Relaxed structures from a DFT study of these cases:
- methoxo(methyl)bis(methylcyclopentadienyl)hafnium adsorbed on a full inhibitor layer of butylphosphonic acid (bound by BuPO3H2 → PC4H10O3* + ½ H2; 5.7 per nm²) on bare Ru(0001)
- the reaction [C4H10O3P]H* + Hf(MeCp)2Me(OMe) → [C4H10O3P]Hf(MeCp)2(OMe)* + CH4 (Hf(MeCp)2Me(OMe) = methoxo(methyl)bis(methylcyclopentadienyl)hafnium) at a full inhibitor layer of butylphosphonic acid (bound by BuPO3H2 → PC4H10O3* + ½ H2; 5.7 per nm²) on bare Ru(0001)
- the reaction Hf(MeCp)2Me(OMe) → Hf(MeCp)2(OMe)* + Me* (Hf(MeCp)2Me(OMe) = methoxo(methyl)bis(methylcyclopentadienyl)hafnium) at a full inhibitor layer of butylphosphonic acid (bound by BuPO3H2 → PC4H10O3* + ½ H2; 5.7 per nm²) on bare Ru(0001)
- the reaction Hf(MeCp)2Me(OMe) → C14H19HfO* + H* (by C-H scission; Hf(MeCp)2Me(OMe) = methoxo(methyl)bis(methylcyclopentadienyl)hafnium) at a full inhibitor layer of butylphosphonic acid (bound by BuPO3H2 → PC4H10O3* + ½ H2; 5.7 per nm²) on bare Ru(0001)
- methoxo(methyl)bis(methylcyclopentadienyl)hafnium adsorbed on a full inhibitor layer of butylphosphonic acid (bound by BuPO3H2 → PC4H10O3* + ½ H2; 5.7 per nm²), less one molecule per cell, on bare Ru(0001)
- the reaction Hf(MeCp)2Me(OMe) → C14H19HfO* + H* (by C-H scission; Hf(MeCp)2Me(OMe) = methoxo(methyl)bis(methylcyclopentadienyl)hafnium) at a full inhibitor layer of butylphosphonic acid (bound by BuPO3H2 → PC4H10O3* + ½ H2; 5.7 per nm²), less one molecule per cell, on bare Ru(0001)
- the reaction [C4H10O3P]H* + Hf(MeCp)2Me(OMe) → [C4H10O3P]Hf(MeCp)2(OMe)* + CH4 (Hf(MeCp)2Me(OMe) = methoxo(methyl)bis(methylcyclopentadienyl)hafnium) at a full inhibitor layer of butylphosphonic acid (bound by BuPO3H2 → PC4H10O3* + ½ H2; 5.7 per nm²), less one molecule per cell, on bare Ru(0001)
- the reaction Hf(MeCp)2Me(OMe) → Hf(MeCp)2(OMe)* + Me* (Hf(MeCp)2Me(OMe) = methoxo(methyl)bis(methylcyclopentadienyl)hafnium) at a full inhibitor layer of butylphosphonic acid (bound by BuPO3H2 → PC4H10O3* + ½ H2; 5.7 per nm²), less one molecule per cell, on bare Ru(0001)

They can include metastable forms and reference structures, such as a clean host or a free molecule. Learned potentials proposed many of the starting structures, and made any amorphous part.

A slab (C46H100HfO25P8Ru100), relaxed in r2SCAN+rVV10 with the first 50 atoms held:
280
Lattice="13.485 0 0 -6.7425 11.6784 0 0 0 32.5" pbc="T T F"
Ru 0 1.557 6
Ru 2.697 1.557 6
Ru 5.394 1.557 6
Ru 8.091 1.557 6
Ru 10.788 1.557 6
Ru -1.349 3.893 6
Ru 1.348 3.893 6
Ru 4.045 3.893 6
Ru 6.742 3.893 6
Ru 9.439 3.893 6
Ru -2.697 6.229 6
Ru 0 6.229 6
Ru 2.697 6.229 6
Ru 5.394 6.229 6
Ru 8.091 6.229 6
Ru -4.046 8.564 6
Ru -1.349 8.564 6
Ru 1.348 8.564 6
Ru 4.045 8.564 6
Ru 6.742 8.564 6
Ru -5.394 10.9 6
Ru -2.697 10.9 6
Ru 0 10.9 6
Ru 2.697 10.9 6
Ru 5.394 10.9 6
Ru 1.348 0.779 8.126
Ru 4.045 0.779 8.126
Ru 6.742 0.779 8.126
Ru 9.439 0.779 8.126
Ru 12.136 0.779 8.126
Ru 0 3.114 8.126
Ru 2.697 3.114 8.126
Ru 5.394 3.114 8.126
Ru 8.091 3.114 8.126
Ru 10.788 3.114 8.126
Ru -1.349 5.45 8.126
Ru 1.348 5.45 8.126
Ru 4.045 5.45 8.126
Ru 6.742 5.45 8.126
Ru 9.439 5.45 8.126
Ru -2.697 7.786 8.126
Ru 0 7.786 8.126
Ru 2.697 7.786 8.126
Ru 5.394 7.786 8.126
Ru 8.091 7.786 8.126
Ru -4.046 10.121 8.126
Ru -1.349 10.121 8.126
Ru 1.348 10.121 8.126
Ru 4.045 10.121 8.126
Ru 6.742 10.121 8.126
Ru 5.403 1.557 10.248
Ru 10.777 1.552 10.243
Ru 0 6.225 10.237
Ru 0.005 1.563 10.252
Ru 2.699 1.56 10.255
Ru 8.1 1.56 10.263
Ru -1.354 3.889 10.256
Ru 1.344 3.897 10.255
Ru 4.045 3.895 10.257
Ru 6.751 3.896 10.266
Ru 9.432 3.896 10.261
Ru -2.705 6.22 10.254
Ru 2.697 6.228 10.254
Ru 5.401 6.231 10.252
Ru 8.091 6.231 10.256
Ru -4.054 8.562 10.263
Ru -1.351 8.56 10.251
Ru 1.349 8.562 10.272
Ru 4.048 8.574 10.253
Ru 6.743 8.567 10.265
Ru -5.395 10.899 10.267
Ru -2.693 10.894 10.256
Ru 0.017 10.884 10.267
Ru 2.696 10.891 10.285
Ru 5.395 10.9 10.265
Ru 1.369 0.791 12.298
Ru 4.069 0.783 12.273
Ru 6.746 0.752 12.265
Ru 9.433 0.777 12.32
Ru 12.123 0.823 12.261
Ru -0.022 3.125 12.298
Ru 2.685 3.121 12.288
Ru 5.385 3.113 12.277
Ru 8.097 3.124 12.32
Ru 10.77 3.147 12.275
Ru -1.387 5.428 12.27
Ru 9.466 5.429 12.277
Ru 1.339 5.469 12.286
Ru 4.051 5.463 12.289
Ru 6.755 5.45 12.316
Ru -0.033 7.743 12.278
Ru -2.724 7.754 12.284
Ru 2.74 7.786 12.281
Ru 5.4 7.796 12.254
Ru 8.075 7.785 12.321
Ru -4.04 10.127 12.294
Ru -1.328 10.106 12.285
Ru 4.076 10.122 12.328
Ru 6.739 10.127 12.315
Ru 1.364 10.061 12.361
O 12.007 0.953 14.315
O 6.771 0.717 14.449
O 4.131 0.772 14.412
O 0.023 3.235 14.392
O 2.579 3.202 14.437
O 1.313 5.414 14.396
O -0.379 7.53 14.353
O 8.093 7.944 14.447
O -1.251 9.984 14.383
O -3.954 10.229 14.448
O 1.579 0.7 14.488
O 9.252 0.754 14.471
O 7.999 2.986 14.455
O 5.115 3.236 14.528
O 6.625 5.263 14.491
O 4.094 5.524 14.548
O 3.229 7.799 14.465
O 4.28 10.213 14.516
H 4.114 3.035 14.595
O -2.772 7.951 14.556
H -3.458 8.673 14.633
H -6.072 11.34 14.639
H 5.832 0.896 14.716
H 3.561 6.854 14.693
O 1.48 9.559 14.66
O 6.684 10.571 14.681
P 2.904 0.008 14.907
P 8.067 1.557 14.938
P 1.288 3.94 14.862
P -1.32 8.573 14.909
P 5.307 4.75 15.027
P 5.268 11.271 14.963
H 5.569 8.575 15.071
H 1.239 6.62 15.438
P 2.219 8.535 15.452
H 7.55 5.701 15.683
O 5.895 7.935 15.739
P 7.476 7.769 15.781
O 1.483 7.321 16.127
O 7.76 6.361 16.413
H -0.941 1.964 16.499
H -0.302 5.554 16.542
C 2.965 0.009 16.71
C 7.925 1.574 16.727
C 1.254 4.04 16.657
C -1.27 8.648 16.713
C 5.158 11.616 16.734
H 3.191 2.15 16.83
H 8.515 3.635 16.831
C 5.355 4.554 16.823
H 4.091 9.045 16.798
H -5.681 9.86 16.763
H 2.899 10.323 16.757
H -1.185 10.807 16.799
H 10.845 0.168 16.911
H 2.159 4.589 16.943
C 3.024 9.25 16.892
H 6.859 1.699 16.952
H 4.795 3.636 17.024
H -4.315 8.786 17.021
H 0.345 10.04 17.049
H -3.23 10.801 17.037
H 8.212 0.591 17.112
H 0.316 0.91 17.077
H 1.333 3.035 17.08
H 6.399 4.322 17.054
H -0.687 7.796 17.066
H -2.296 8.494 17.066
C 8.079 8.85 17.059
H -4.805 11.548 17.051
C 12.736 1.135 17.185
H -0.822 4.045 17.237
C 0.015 4.748 17.21
H 4.623 1.258 17.296
H 9.791 2.532 17.262
H 5.09 6.654 17.339
C -0.717 9.95 17.291
H 5.391 10.713 17.304
C 3.529 1.261 17.37
C 8.714 2.707 17.376
C 4.849 5.67 17.741
H 3.755 5.625 17.794
C 2.551 8.828 18.282
H 1.464 8.887 18.365
H 0.974 6.157 18.51
H 2.812 7.783 18.468
C 7.568 8.517 18.461
H 6.51 8.798 18.539
C 12.437 1.55 18.628
C 0.282 5.311 18.601
H 7.614 7.439 18.629
H 11.372 1.803 18.708
H -1.566 6.445 18.73
C 3.09 1.336 18.829
H -0.503 2.475 18.848
C 8.354 2.896 18.843
H 8.656 5.037 18.815
C -0.937 10.012 18.798
H 1.995 1.368 18.854
H 7.261 2.933 18.938
H 5.967 0.485 19.02
H -2.015 9.961 19.003
H 3.351 3.468 19.099
C 5.444 5.53 19.14
H 6.517 5.732 19.08
H 3.007 10.775 19.074
H 0.809 4.553 19.199
H 3.378 0.409 19.339
C -0.985 5.732 19.323
H -0.509 9.114 19.26
H 4.283 9.603 19.281
C 3.195 9.725 19.336
H -5.059 10.286 19.343
H 0.732 11.3 19.305
H 8.678 2.026 19.428
H 10.047 4.125 19.369
C 8.958 4.17 19.409
H 5.354 4.496 19.476
H -1.622 4.863 19.499
H -4.084 8.841 19.526
H 5.533 11.239 19.496
C -0.35 11.254 19.451
C 3.644 2.531 19.582
H 4.736 2.498 19.613
C -5.116 9.214 19.556
H 0.372 0.305 19.7
C 12.784 0.507 19.683
H 4.898 7.497 19.87
H 3.724 6.235 20.247
C 4.794 6.449 20.16
H -0.777 6.182 20.294
H 8.658 4.342 20.444
H -0.542 11.272 20.526
H 3.285 2.561 20.613
H 12.499 0.845 20.681
C 2.726 9.461 20.757
H 1.639 9.552 20.836
C 7.776 8.984 20.938
H -3.277 6.156 21.023
H 6.761 9.386 20.998
H -0.006 3.597 21.138
H -1.46 8.165 21.113
H 2.998 8.456 21.081
H 10.814 3.311 21.241
H 5.24 6.334 21.15
H 7.729 7.917 21.17
H 1.101 7.085 21.253
H 1.517 5.383 21.508
H 3.172 10.169 21.459
H -5.114 9.462 21.719
C -0.58 3.322 22.012
C 1.222 6.31 22.02
H -2.426 9.373 21.955
C 11.498 3.185 22.066
C -3.266 6.324 22.091
C -1.814 8.476 22.096
O 0.053 6.149 22.749
H 2.046 6.614 22.677
C -2.607 7.394 22.748
H -0.946 8.75 22.697
H 8.918 4.687 22.876
C 9.525 5.559 23.067
H 1.94 3.893 23.212
C -0.05 3.074 23.3
H 1.874 2.144 23.414
C 11.15 2.84 23.396
Hf -1.477 5.194 23.442
C 1.391 3.084 23.694
H 10.153 2.66 23.769
C -2.837 7.24 24.129
C -1.144 2.781 24.151
C 9.808 6.111 24.328
H 1.501 3.2 24.773
H -2.437 7.873 24.907
H -1.071 2.563 25.205
H 9.462 5.741 25.282
C -0.891 5.346 25.613
H 0.057 4.832 25.805
H -0.749 6.395 25.888
H -1.627 4.929 26.309

A slab (C46H100HfO25P8Ru100), relaxed in r2SCAN+rVV10 with the first 50 atoms held:
280
Lattice="13.485 0 0 -6.7425 11.6784 0 0 0 32.5" pbc="T T F"
Ru 0 1.557 6
Ru 2.697 1.557 6
Ru 5.394 1.557 6
Ru 8.091 1.557 6
Ru 10.788 1.557 6
Ru -1.349 3.893 6
Ru 1.348 3.893 6
Ru 4.045 3.893 6
Ru 6.742 3.893 6
Ru 9.439 3.893 6
Ru -2.697 6.229 6
Ru 0 6.229 6
Ru 2.697 6.229 6
Ru 5.394 6.229 6
Ru 8.091 6.229 6
Ru -4.046 8.564 6
Ru -1.349 8.564 6
Ru 1.348 8.564 6
Ru 4.045 8.564 6
Ru 6.742 8.564 6
Ru -5.394 10.9 6
Ru -2.697 10.9 6
Ru 0 10.9 6
Ru 2.697 10.9 6
Ru 5.394 10.9 6
Ru 1.348 0.779 8.126
Ru 4.045 0.779 8.126
Ru 6.742 0.779 8.126
Ru 9.439 0.779 8.126
Ru 12.136 0.779 8.126
Ru 0 3.114 8.126
Ru 2.697 3.114 8.126
Ru 5.394 3.114 8.126
Ru 8.091 3.114 8.126
Ru 10.788 3.114 8.126
Ru -1.349 5.45 8.126
Ru 1.348 5.45 8.126
Ru 4.045 5.45 8.126
Ru 6.742 5.45 8.126
Ru 9.439 5.45 8.126
Ru -2.697 7.786 8.126
Ru 0 7.786 8.126
Ru 2.697 7.786 8.126
Ru 5.394 7.786 8.126
Ru 8.091 7.786 8.126
Ru -4.046 10.121 8.126
Ru -1.349 10.121 8.126
Ru 1.348 10.121 8.126
Ru 4.045 10.121 8.126
Ru 6.742 10.121 8.126
Ru 0.001 1.559 10.246
Ru 5.403 1.553 10.247
Ru 10.778 1.552 10.241
Ru 0.002 6.227 10.235
Ru 2.699 1.561 10.258
Ru 8.1 1.562 10.265
Ru -1.354 3.892 10.25
Ru 1.347 3.896 10.256
Ru 4.044 3.889 10.259
Ru 6.75 3.896 10.265
Ru 9.434 3.899 10.259
Ru -2.704 6.227 10.255
Ru 2.698 6.227 10.258
Ru 5.397 6.23 10.251
Ru 8.092 6.234 10.252
Ru -4.054 8.564 10.265
Ru -1.351 8.563 10.252
Ru 1.351 8.56 10.275
Ru 4.046 8.57 10.256
Ru 6.742 8.564 10.263
Ru -5.397 10.899 10.265
Ru -2.695 10.897 10.255
Ru 0.02 10.887 10.27
Ru 2.697 10.89 10.282
Ru 5.392 10.897 10.265
Ru 1.359 0.794 12.296
Ru 4.064 0.788 12.275
Ru 6.756 0.764 12.28
Ru 9.435 0.773 12.313
Ru 12.119 0.813 12.263
Ru -0.024 3.116 12.276
Ru 2.682 3.116 12.296
Ru 5.391 3.107 12.275
Ru 8.117 3.138 12.32
Ru 10.775 3.155 12.27
Ru -1.392 5.434 12.264
Ru 4.048 5.443 12.299
Ru 9.472 5.439 12.275
Ru 1.326 5.465 12.281
Ru 6.751 5.459 12.305
Ru -2.722 7.765 12.296
Ru -0.038 7.754 12.282
Ru 2.74 7.772 12.294
Ru 5.395 7.79 12.255
Ru 8.076 7.787 12.323
Ru -4.045 10.135 12.294
Ru -1.325 10.123 12.279
Ru 4.07 10.109 12.328
Ru 6.737 10.121 12.314
Ru 1.371 10.067 12.36
O 11.99 0.903 14.323
O 9.282 0.731 14.446
O 4.078 0.804 14.372
O 5.35 3.134 14.384
O -0.07 3.179 14.374
O 1.157 5.45 14.403
O 6.616 5.357 14.439
O -0.378 7.605 14.364
O 8.077 7.949 14.436
O -1.222 10.069 14.364
O -3.984 10.26 14.447
O 1.535 0.724 14.486
O 6.795 0.904 14.492
O 8.204 3.066 14.488
O 3.226 7.687 14.519
O 4.28 10.147 14.515
O 4.091 5.29 14.591
O -2.76 8.046 14.583
H -3.432 8.795 14.638
H -6.091 11.335 14.626
H 5.988 1.453 14.659
O 2.44 3.344 14.729
H 3.122 4.1 14.728
H 3.529 6.75 14.749
O 1.546 9.53 14.712
O 6.688 10.543 14.661
P 2.877 0.048 14.898
P 8.18 1.626 14.948
P 5.421 4.548 14.945
P -1.303 8.667 14.913
P 1.016 4.034 14.962
P 5.262 11.214 14.957
H 5.576 8.515 15.109
H 1.083 6.681 15.46
P 2.237 8.477 15.502
H 7.562 5.687 15.626
P 7.504 7.737 15.785
O 5.922 7.917 15.803
H -0.928 5.554 15.943
O 1.417 7.309 16.167
H -1.502 3.993 16.442
O 7.811 6.32 16.374
H -0.965 1.883 16.525
C 2.955 0.041 16.702
C 8.073 1.549 16.743
C 0.626 4.253 16.702
C 5.543 4.323 16.731
C -0.815 4.795 16.728
C -1.248 8.793 16.712
C 5.167 11.528 16.732
H -5.655 9.812 16.794
H -1.025 10.942 16.771
H 10.858 0.075 16.937
H 2.992 2.197 16.869
H 5.028 3.382 16.933
H 6.605 4.135 16.918
H -4.245 8.777 16.934
H 4.128 8.911 16.872
H 2.932 10.19 16.913
H 8.317 0.518 17.02
H 0.334 0.828 16.988
H 7.017 1.688 17.001
H -2.793 6.575 17.042
C 3.061 9.11 16.971
H -3.15 10.883 17
H 1.328 4.97 17.139
H -0.743 7.907 17.099
H -2.286 8.726 17.053
C 8.154 8.805 17.051
H 0.447 10.082 17.09
H -4.789 11.471 17.055
C 12.761 1.037 17.172
H 9.976 2.462 17.23
H 0.721 3.309 17.242
H 8.623 3.566 17.243
H 4.499 1.411 17.293
H 5.198 6.402 17.273
C -0.628 10.063 17.288
H 5.418 10.617 17.281
C 3.41 1.326 17.384
C 8.922 2.549 17.519
H 10.1 5.096 17.742
C 5.031 5.405 17.68
H 3.946 5.298 17.797
C -2.695 5.921 17.91
C -1.266 5.411 18.042
H -0.585 6.229 18.312
C 2.557 8.583 18.314
H 2.816 7.525 18.422
H 1.466 8.632 18.363
C 7.762 8.428 18.481
C 12.553 1.407 18.639
H 7.78 7.342 18.596
H 6.731 8.746 18.677
H 11.522 1.75 18.776
H -3.029 6.466 18.796
C -0.903 10.14 18.786
H 1.9 1.286 18.897
C 2.993 1.337 18.852
H -0.294 2.265 18.878
H -1.189 4.674 18.85
H 6.78 5.521 18.904
H 6.042 0.604 19.002
C 8.76 2.338 19.022
C 5.717 5.29 19.038
H -1.986 10.115 18.952
H 3.172 3.482 19.125
H 3.358 0.425 19.341
H 9.155 1.349 19.284
H 7.69 2.304 19.259
H -3.77 8.667 19.325
H -0.513 9.235 19.267
H 2.958 10.449 19.305
H 0.775 11.386 19.347
H 5.677 4.252 19.38
H -4.74 10.123 19.39
H -6.409 11.512 19.446
C -4.784 9.036 19.517
H 4.235 9.264 19.475
C 3.145 9.38 19.471
C -0.311 11.367 19.454
C 12.838 0.281 19.627
C 3.47 2.555 19.624
H 10.486 3.492 19.633
H 5.352 11.164 19.553
H 4.56 2.556 19.707
H 8.967 4.379 19.723
H 5.155 7.244 19.788
C 9.425 3.4 19.88
H 0.792 5.654 20.128
C 5.101 6.195 20.091
H 4.047 5.943 20.233
H -1.065 7.51 20.481
H -0.542 11.4 20.522
H 3.056 2.582 20.634
H 12.828 0.647 20.656
H -0.777 3.575 20.846
H -2.502 5.264 20.785
C 2.572 8.959 20.814
H 1.487 9.095 20.827
H 9.347 3.159 20.943
C 8.298 8.686 20.941
C 0.891 5.054 21.021
H 2.772 7.903 21.007
H 5.603 6.101 21.057
H 8.275 7.602 21.081
H 7.304 9.077 21.176
C 0.07 3.958 21.394
C -1.586 7.207 21.379
C -2.358 6.024 21.533
H 2.993 9.536 21.64
H -4.482 9.091 21.67
C 1.879 5.203 22.022
H 2.647 5.962 22.048
H -0.148 9.439 22.276
H -1.763 10.094 22.549
C 0.552 3.457 22.624
C -1.675 7.959 22.578
C -2.873 6.013 22.84
C -1.071 9.297 22.84
C 1.676 4.224 23.018
Hf -0.351 5.803 23.044
H 0.13 2.636 23.184
H 10.01 5.236 23.284
C -2.443 7.203 23.486
H 2.75 7.421 23.802
H -0.842 9.421 23.899
H 3.391 3.407 24.004
O 0.725 7.076 24.019
C 2.513 4.017 24.237
H 1.776 8.817 24.3
C 1.886 7.73 24.406
H -2.649 7.479 24.51
H -1.733 3.79 24.58
H 2.872 4.964 24.643
C -1.071 4.627 24.826
H 1.955 3.504 25.021
H -0.228 4.212 25.388
H -1.624 5.282 25.507
H 2.113 7.516 25.457

A slab (C32H80O24P8Ru100), relaxed in r2SCAN+rVV10 with the first 50 atoms held:
244
Lattice="13.485 0 0 -6.7425 11.6784 0 0 0 30" pbc="T T F"
Ru 0 1.557 6
Ru 2.697 1.557 6
Ru 5.394 1.557 6
Ru 8.091 1.557 6
Ru 10.788 1.557 6
Ru -1.349 3.893 6
Ru 1.348 3.893 6
Ru 4.045 3.893 6
Ru 6.742 3.893 6
Ru 9.439 3.893 6
Ru -2.697 6.229 6
Ru 0 6.229 6
Ru 2.697 6.229 6
Ru 5.394 6.229 6
Ru 8.091 6.229 6
Ru -4.046 8.564 6
Ru -1.349 8.564 6
Ru 1.348 8.564 6
Ru 4.045 8.564 6
Ru 6.742 8.564 6
Ru -5.394 10.9 6
Ru -2.697 10.9 6
Ru 0 10.9 6
Ru 2.697 10.9 6
Ru 5.394 10.9 6
Ru 1.348 0.779 8.126
Ru 4.045 0.779 8.126
Ru 6.742 0.779 8.126
Ru 9.439 0.779 8.126
Ru 12.136 0.779 8.126
Ru 0 3.114 8.126
Ru 2.697 3.114 8.126
Ru 5.394 3.114 8.126
Ru 8.091 3.114 8.126
Ru 10.788 3.114 8.126
Ru -1.349 5.45 8.126
Ru 1.348 5.45 8.126
Ru 4.045 5.45 8.126
Ru 6.742 5.45 8.126
Ru 9.439 5.45 8.126
Ru -2.697 7.786 8.126
Ru 0 7.786 8.126
Ru 2.697 7.786 8.126
Ru 5.394 7.786 8.126
Ru 8.091 7.786 8.126
Ru -4.046 10.121 8.126
Ru -1.349 10.121 8.126
Ru 1.348 10.121 8.126
Ru 4.045 10.121 8.126
Ru 6.742 10.121 8.126
Ru 0.001 1.56 10.247
Ru 5.404 1.553 10.248
Ru 10.777 1.552 10.241
Ru 0.001 6.227 10.235
Ru 2.699 1.561 10.258
Ru 8.099 1.56 10.268
Ru -1.354 3.892 10.251
Ru 1.347 3.896 10.257
Ru 4.044 3.889 10.261
Ru 6.75 3.895 10.266
Ru 9.434 3.899 10.259
Ru -2.704 6.226 10.254
Ru 2.699 6.227 10.259
Ru 5.396 6.229 10.252
Ru 8.092 6.233 10.25
Ru -4.054 8.564 10.263
Ru -1.351 8.564 10.252
Ru 1.352 8.561 10.276
Ru 4.046 8.569 10.256
Ru 6.743 8.564 10.262
Ru -5.397 10.9 10.265
Ru -2.694 10.897 10.255
Ru 0.021 10.888 10.273
Ru 2.696 10.89 10.285
Ru 5.392 10.898 10.264
Ru 1.359 0.794 12.295
Ru 4.064 0.787 12.273
Ru 6.755 0.766 12.285
Ru 9.437 0.774 12.315
Ru 12.119 0.814 12.262
Ru -0.027 3.117 12.28
Ru 2.681 3.115 12.297
Ru 5.391 3.107 12.277
Ru 8.118 3.139 12.32
Ru 10.775 3.153 12.27
Ru -1.391 5.433 12.264
Ru 4.048 5.444 12.299
Ru 9.47 5.439 12.274
Ru 1.325 5.467 12.282
Ru 6.751 5.458 12.304
Ru -2.721 7.765 12.29
Ru -0.036 7.753 12.279
Ru 2.74 7.772 12.293
Ru 5.395 7.79 12.255
Ru 8.076 7.786 12.316
Ru -4.045 10.133 12.291
Ru -1.326 10.123 12.281
Ru 4.07 10.11 12.327
Ru 6.737 10.121 12.312
Ru 1.371 10.066 12.363
O 11.993 0.903 14.319
O 4.077 0.797 14.366
O 5.352 3.135 14.389
O -0.08 3.191 14.388
O 6.618 5.357 14.439
O 1.156 5.454 14.407
O -0.377 7.595 14.357
O 8.08 7.937 14.427
O -1.227 10.056 14.37
O -3.986 10.251 14.437
O 1.535 0.718 14.482
O 9.286 0.736 14.453
O 6.799 0.926 14.502
O 8.217 3.076 14.49
O 3.229 7.693 14.518
O 4.28 10.15 14.515
O 4.093 5.29 14.589
O -2.763 8.029 14.568
H -3.438 8.772 14.629
H -6.088 11.332 14.62
H 6.007 1.501 14.658
O 2.439 3.341 14.694
H 3.125 4.092 14.708
O 1.544 9.532 14.699
O 6.688 10.54 14.653
H 3.527 6.757 14.752
P 2.877 0.039 14.888
P 5.422 4.552 14.947
P -1.308 8.651 14.907
P 8.19 1.638 14.957
P 1.02 4.037 14.96
P 5.265 11.215 14.955
H 5.573 8.509 15.099
H 1.084 6.688 15.46
P 2.237 8.486 15.498
H 7.582 5.678 15.639
P 7.502 7.731 15.773
O 5.92 7.905 15.788
H -0.878 5.581 16.119
O 1.42 7.317 16.165
O 7.818 6.322 16.379
H -0.929 1.879 16.496
H -1.434 4.007 16.604
C 2.963 0.029 16.689
C 0.709 4.237 16.719
C 5.542 4.333 16.734
C -1.265 8.751 16.706
H -5.621 9.821 16.732
C 5.176 11.534 16.729
C 8.077 1.566 16.754
H -1.036 10.897 16.801
H 10.867 0.085 16.933
H 3.044 2.182 16.855
H 5.031 3.389 16.937
H 6.604 4.148 16.925
C -0.718 4.793 16.866
H 4.127 8.934 16.859
H 2.926 10.207 16.902
H 8.314 0.532 17.032
H 0.346 0.82 17.018
H 7.019 1.706 17.002
H -4.26 8.738 16.973
H -2.307 8.686 17.033
C 8.136 8.813 17.033
C 3.059 9.128 16.964
H -3.162 10.857 16.986
H 1.447 4.939 17.121
H -0.766 7.858 17.086
H 0.429 10.028 17.126
H -4.785 11.488 17.051
C 12.771 1.045 17.166
H 4.547 1.367 17.241
H 0.83 3.282 17.235
H 9.975 2.471 17.282
H 8.627 3.58 17.293
H 5.177 6.411 17.27
C -0.648 10.008 17.308
H 5.423 10.624 17.281
C 3.459 1.303 17.359
H -2.665 6.607 17.504
C 8.917 2.558 17.556
C 5.024 5.414 17.683
H 3.94 5.297 17.805
H 10.301 5.039 18.063
C -1.052 5.356 18.24
C -2.492 5.854 18.273
C 2.568 8.605 18.314
H 2.826 7.547 18.422
C 7.655 8.495 18.448
H 1.479 8.655 18.377
H -0.356 6.17 18.48
C 12.524 1.45 18.618
H 7.658 7.415 18.611
H 6.615 8.825 18.563
H 11.489 1.79 18.719
C 3.08 1.316 18.837
C -0.947 10.061 18.803
H 1.986 1.31 18.912
H -0.336 2.32 18.85
H 6.776 5.562 18.893
H -2.035 10.058 18.942
H 6.041 0.517 19.039
H -0.902 4.59 19.01
C 5.719 5.314 19.038
C 8.723 2.316 19.052
H 3.339 3.447 19.134
H -2.759 6.282 19.243
H 3.422 0.386 19.306
H 9.114 1.32 19.299
H 7.647 2.267 19.255
H -0.588 9.138 19.277
H -4.855 10.22 19.297
H 2.987 10.475 19.289
H 5.703 4.276 19.381
H -3.947 8.73 19.437
H 4.264 9.289 19.446
H 0.741 11.266 19.426
C -4.957 9.151 19.51
C 3.173 9.406 19.46
H 5.356 11.2 19.531
C -0.348 11.27 19.5
H -6.423 11.636 19.541
C 12.792 0.356 19.642
C 3.637 2.504 19.6
H 4.729 2.472 19.616
H 10.425 3.443 19.813
H 8.91 4.338 19.806
H 5.114 7.256 19.784
C 9.349 3.353 19.972
C 5.1 6.209 20.097
H 4.058 5.931 20.276
H 3.292 2.517 20.635
H -0.613 11.302 20.559
H 12.688 0.735 20.661
C 2.627 9.002 20.821
C 7.982 8.947 20.915
H 1.547 9.166 20.869
H 9.188 3.087 21.019
H 5.631 6.14 21.049
H 2.81 7.943 21.017
H 6.984 9.382 21.012
H 7.902 7.883 21.15
H 3.088 9.576 21.627
H -4.862 9.41 21.668
